Relaxed structures from a DFT study of Cp adsorbed on Ru(0001)

They can include metastable forms and reference structures, such as a clean host or a free molecule. Learned potentials proposed many of the starting structures, and made any amorphous part.

A slab (C5H5Ru64), relaxed in rev-vdW-DF2 with the first 32 atoms held:
74
Lattice="10.8425 0 0 -5.4212 9.3898 0 0 0 22.5" pbc="T T F"
Ru 0 1.565 6
Ru 2.711 1.565 6
Ru 5.421 1.565 6
Ru 8.132 1.565 6
Ru -1.355 3.912 6
Ru 1.355 3.912 6
Ru 4.066 3.912 6
Ru 6.777 3.912 6
Ru -2.711 6.26 6
Ru 0 6.26 6
Ru 2.711 6.26 6
Ru 5.421 6.26 6
Ru -4.066 8.607 6
Ru -1.355 8.607 6
Ru 1.355 8.607 6
Ru 4.066 8.607 6
Ru 1.355 0.783 8.138
Ru 4.066 0.783 8.138
Ru 6.777 0.783 8.138
Ru 9.487 0.783 8.138
Ru 0 3.13 8.138
Ru 2.711 3.13 8.138
Ru 5.421 3.13 8.138
Ru 8.132 3.13 8.138
Ru -1.355 5.477 8.138
Ru 1.355 5.477 8.138
Ru 4.066 5.477 8.138
Ru 6.777 5.477 8.138
Ru -2.711 7.825 8.138
Ru 0 7.825 8.138
Ru 2.711 7.825 8.138
Ru 5.421 7.825 8.138
Ru 0.005 1.561 10.267
Ru 2.716 1.563 10.264
Ru 5.431 1.563 10.263
Ru 8.135 1.557 10.259
Ru -1.354 3.911 10.253
Ru 1.365 3.913 10.263
Ru 4.075 3.905 10.279
Ru 6.785 3.903 10.265
Ru -2.698 6.255 10.267
Ru 0.011 6.262 10.26
Ru 2.721 6.258 10.279
Ru 5.427 6.257 10.28
Ru -4.056 8.604 10.279
Ru -1.348 8.601 10.263
Ru 1.359 8.606 10.276
Ru 4.072 8.601 10.279
Ru 9.476 0.744 12.323
Ru 1.374 0.762 12.325
Ru 4.064 0.783 12.335
Ru 6.758 0.765 12.329
Ru 0.018 3.114 12.336
Ru 2.742 3.122 12.325
Ru 5.408 3.121 12.328
Ru 1.39 5.507 12.33
Ru 4.066 5.468 12.334
Ru 6.751 5.487 12.316
Ru -2.71 7.841 12.327
Ru 2.71 7.824 12.336
Ru 5.43 7.828 12.332
Ru 0.007 7.855 12.327
Ru 8.129 3.127 12.413
Ru -1.359 5.486 12.384
C 9.149 2.732 14.513
C -0.306 3.206 14.468
C 8.268 3.862 14.548
C -0.368 4.662 14.467
C -1.744 5.085 14.523
H 0.473 5.294 14.768
H 8.874 1.735 14.864
H 0.507 2.663 14.955
H 7.267 3.838 14.979
H -2.062 6.021 14.983
